Ti5InBi2 (I4/mcm)

The starting structure is a guess, made by putting other elements into another crystal's structure, and relaxing or resizing it with learned potentials.

r2SCAN: meta-GGA DFT (our DFT code), gave the structure
HSE06: hybrid DFT (our DFT code), at the r2SCAN geometry
PBEsol: plane-wave DFT (our DFT code), relaxed for itself
SevenNet-0: machine-learned potential, relaxed for itself

Computing times, on virtual CPUs of a shared AMD EPYC server
Method | k-points | One run
r2SCAN (our DFT code) | 6×6×6 | 1.8 min on 1 CPU
r2SCAN (VASP) | 6×6×6 | not given
PBEsol (our DFT code) | 6×6×6 | 64 s on 1 CPU
MVS (VASP) | 6×6×6 | not given
OFR2 (VASP) | 6×6×6 | not given
r2SCAN+SOC (our DFT code) | 6×6×6 | 66 s on 4 CPUs
HSE06 (our DFT code) | 6×6×6 | 61 s on 16 CPUs
SevenNet-0 | n/a | under 1 s on 1 CPU
One run is the wall time to compute the 16-atom cell from scratch, at fixed geometry with those k-points, plus any analysis of its bands, orbitals and charges, which differs between methods.

HSE06 tends to make a metal's bands too wide and its moments too large, so a GGA is often nearer to measurement. The density of states is a broadened average over interpolated bands, and can be 20% or more from the value at the Fermi level itself.

Tetragonal, I4/mcm (No. 140), with a = 10.711 Å, c = 5.433 Å
Ti 4b (0, 1/2, 1/4), 16k (0.0762, 0.2277, 0)
In 4a (0, 0, 1/4)
Bi 8h (0.3352, 0.1648, 0)

Property | Method and value
Formation energy (eV/atom) | r2SCAN gives −0.237, PBEsol gives −0.234, SevenNet-0 gives −0.195
Volume per atom (Å³) | r2SCAN gives 19.48, PBEsol gives 18.97, SevenNet-0 gives 19.77
Bulk modulus (GPa) | PBEsol gives 113
Density of states within 0.4 eV of E_F (states/eV per atom) | r2SCAN gives 0.92, HSE06 gives 0.60, PBEsol gives 1.03
Shear modulus (GPa) | PBEsol gives 54
Debye temperature from elasticity (K) | PBEsol gives 314
Highest phonon at Γ (cm⁻¹) | PBEsol gives 290, SevenNet-0 gives 315

It has no band gap in r2SCAN, and the states at the Fermi level are mainly Ti d. It has none in HSE06 either.

At 0 K, PBEsol finds no imaginary vibration at the zone centre, though SevenNet-0 finds it unstable, with imaginary vibration at the zone centre (down to 31i cm⁻¹).